Relaxed surfaces of CrSi2 (P6222)

Miller indices refer to the conventional cell with roughly a = 4.4 Å, c = 6.3 Å. A slab's termination, or an adsorbate's site, needn't be the most stable one. Unless it was free, the lattice is the bulk crystal's, which may come from another functional.

A (0001) slab (6 Cr and 12 Si atoms), relaxed in r2SCAN:
18
Lattice="4.3651 0 0 -2.1826 3.7803 0 0 0 24.8033" pbc="T T F"
Si 3.269 0.671 7.094
Si -1.087 3.109 7.094
Cr 1.091 1.89 7.308
Si 1.085 0.597 9.241
Si 1.097 3.183 9.241
Cr -1.091 1.89 9.271
Si 0.004 1.255 11.348
Si 2.178 2.525 11.348
Cr 2.183 0 11.358
Cr 1.091 1.89 13.446
Si 3.276 0.624 13.455
Si -1.094 3.156 13.455
Cr -1.091 1.89 15.532
Si 1.06 0.641 15.562
Si 1.123 3.139 15.562
Cr 2.183 0 17.496
Si -0.033 1.285 17.71
Si 2.216 2.496 17.71

A (11-21) slab (15 Cr and 30 Si atoms), relaxed in r2SCAN:
45
Lattice="7.5607 0 0 3.7803 6.6805 0 0 0 23.2252" pbc="T T F"
Si 3.106 5.324 7.108
Si 8.124 5.362 7.149
Cr 5.66 5.344 7.299
Si 6.236 2.914 7.359
Si 9.012 3.091 7.36
Cr 3.807 3.06 7.606
Si 3.166 0.708 7.671
Si 0.585 0.625 7.767
Cr 5.65 0.625 7.895
Si 6.921 4.589 9.157
Cr 9.446 4.634 9.246
Si 4.41 4.653 9.235
Si 2.541 2.267 9.503
Cr 7.601 2.262 9.502
Si 5.047 2.299 9.55
Si 8.146 6.629 9.835
Cr 5.666 6.629 9.913
Si 10.704 6.625 9.885
Si 3.152 3.889 11.273
Cr 5.679 3.9 11.271
Si 8.182 3.908 11.27
Si 1.274 1.558 11.613
Cr 3.79 1.558 11.613
Si 6.315 1.558 11.613
Si 4.402 5.887 11.955
Si 6.932 5.907 11.952
Cr 9.46 5.896 11.954
Cr 1.886 3.167 13.313
Si 6.924 3.171 13.34
Si 4.366 3.167 13.39
Si 2.541 0.848 13.722
Si 5.047 0.816 13.675
Cr 7.601 0.853 13.723
Si 8.19 5.143 13.99
Cr 5.665 5.162 13.98
Si 3.141 5.207 14.068
Cr 5.65 2.49 15.33
Si 8.146 2.49 15.459
Cr 3.807 0.055 15.619
Si 3.166 2.407 15.554
Si 1.451 0.024 15.865
Si 6.236 0.201 15.866
Cr 9.44 4.452 15.927
Si 4.344 4.434 16.076
Si 6.886 4.472 16.118

A (11-20) slab (30 Cr and 60 Si atoms), relaxed in r2SCAN:
90
Lattice="7.5607 0 0 0 12.6279 0 0 0 25.1929" pbc="T T F"
Si 2.54 9.243 7.056
Si 5.02 9.699 7.056
Cr 0 9.471 7.28
Si 6.898 7.365 8.091
Si 0.663 11.577 8.091
Si 7.031 1.014 8.183
Si 4.471 1.066 8.204
Si 3.089 5.248 8.204
Si 0.529 5.3 8.183
Si 4.305 7.395 8.192
Si 3.256 11.547 8.192
Cr 1.838 7.353 8.341
Cr 5.723 11.589 8.341
Cr 1.957 0.96 8.365
Cr 5.603 5.354 8.365
Si 6.2 3.118 9.117
Si 1.361 3.196 9.117
Cr 3.78 3.157 9.321
Si 6.297 9.422 9.305
Si 1.264 9.52 9.305
Cr 3.78 9.471 9.364
Si 3.176 1.025 10.407
Cr 5.702 1.036 10.416
Si 0.663 1.066 10.365
Si 6.898 5.248 10.365
Cr 1.859 5.278 10.416
Si 4.384 5.289 10.407
Si 0.568 7.388 10.376
Si 3.118 7.373 10.429
Cr 5.639 7.393 10.445
Cr 1.922 11.549 10.445
Si 4.442 11.569 10.429
Si 6.993 11.553 10.376
Cr 0 3.157 11.444
Si 2.519 3.16 11.435
Si 5.042 3.154 11.435
Cr 0 9.471 11.545
Si 2.52 9.465 11.55
Si 5.04 9.477 11.55
Cr 1.91 1.052 12.583
Si 4.428 1.062 12.584
Si 6.963 1.051 12.579
Si 0.598 5.263 12.579
Si 3.132 5.252 12.584
Cr 5.651 5.262 12.583
Cr 1.87 7.366 12.61
Si 4.378 7.365 12.614
Si 6.913 7.376 12.609
Si 0.648 11.566 12.609
Si 3.182 11.577 12.614
Cr 5.69 11.576 12.61
Si 1.26 3.151 13.643
Cr 3.78 3.157 13.647
Si 6.301 3.163 13.643
Cr 3.78 9.471 13.748
Si 1.261 9.474 13.757
Si 6.299 9.468 13.757
Cr 5.702 1.079 14.748
Cr 1.859 5.235 14.748
Si 0.662 1.059 14.764
Si 3.213 1.074 14.817
Si 4.348 5.239 14.817
Si 6.899 5.255 14.764
Si 0.604 7.339 14.785
Si 3.118 7.38 14.828
Cr 5.639 7.35 14.777
Cr 1.922 11.592 14.777
Si 4.443 11.562 14.828
Si 6.957 11.603 14.785
Cr 0 3.157 15.829
Si 5.044 3.108 15.888
Si 2.517 3.206 15.888
Cr 0 9.471 15.872
Si 5.141 9.432 16.076
Si 2.42 9.509 16.076
Cr 1.823 7.274 16.827
Cr 5.738 11.668 16.827
Cr 1.942 1.039 16.852
Cr 5.618 5.275 16.852
Si 7.036 1.081 17.001
Si 0.525 5.233 17.001
Si 4.31 7.328 17.01
Si 6.87 7.38 16.989
Si 0.691 11.562 16.989
Si 3.251 11.614 17.01
Si 4.443 1.051 17.102
Si 3.117 5.263 17.102
Cr 3.78 3.157 17.913
Si 1.24 2.929 18.137
Si 6.321 3.385 18.137

A (10-11) slab (24 Cr and 48 Si atoms), relaxed in r2SCAN with the first 28 atoms held:
72
Lattice="7.676 0 0 -2.4824 8.3699 0 0 0 27.2571" pbc="T T F"
Cr 6.549 3.081 11.466
Si 1.227 3.775 11.465
Cr 5.308 7.266 11.466
Si -0.014 7.96 11.465
Cr 4.197 1.245 12.007
Cr 2.956 5.43 12.007
Si 6.549 0.801 12.549
Cr 1.225 1.502 12.547
Si 5.308 4.986 12.549
Cr -0.016 5.687 12.547
Si 2.958 3.154 13.085
Si 1.717 7.339 13.085
Si 5.308 2.716 13.627
Si -0.018 3.413 13.63
Si 4.067 6.901 13.627
Si -1.259 7.598 13.63
Si 2.954 0.876 14.172
Si 1.713 5.061 14.172
Cr 5.308 0.436 14.71
Si -0.014 1.131 14.708
Cr 4.067 4.621 14.71
Si -1.255 5.316 14.708
Cr 1.715 2.785 15.25
Cr 0.474 6.97 15.25
Si 4.067 2.341 15.792
Cr 6.419 3.042 15.791
Si 2.826 6.526 15.792
Cr 5.178 7.227 15.791
Si 0.188 8.071 7.141
Si 4.941 0.376 7.185
Si 6.842 1.911 7.691
Si 5.562 6.112 7.718
Si 3.686 2.337 8.128
Si 2.445 6.44 8.184
Cr 1.445 1.555 8.323
Cr 0.183 5.826 8.318
Cr 4.2 8.032 8.75
Cr 5.522 3.886 8.797
Si 0.202 3.494 9.156
Si -1.094 7.671 9.242
Cr 2.492 4.156 9.363
Cr 1.276 8.353 9.392
Si 4.208 5.788 9.737
Si 5.46 1.65 9.758
Si 0.133 1.219 10.352
Si 2.503 1.886 10.399
Si -1.104 5.385 10.359
Si 1.252 6.088 10.412
Si 4.226 3.532 10.915
Si 2.99 7.708 10.922
Si 1.689 0.483 16.332
Si 0.444 4.695 16.341
Si 2.786 4.253 16.85
Si 4.03 0.081 16.854
Si 6.391 0.764 16.901
Si 5.134 4.991 16.905
Si 0.445 2.433 17.479
Si -0.781 6.59 17.533
Cr 2.765 1.963 17.865
Cr 1.558 6.162 17.899
Si 5.116 2.687 17.998
Si 3.843 6.852 18.123
Cr -0.809 4.274 18.449
Cr 0.476 0.101 18.504
Cr 3.838 4.542 18.935
Cr 5.074 0.452 18.953
Si 1.549 3.979 19.115
Si 0.352 8.087 19.072
Si 6.821 1.954 19.547
Si 5.591 6.076 19.534
Si 1.551 1.616 20.074
Si 3.81 2.344 20.114
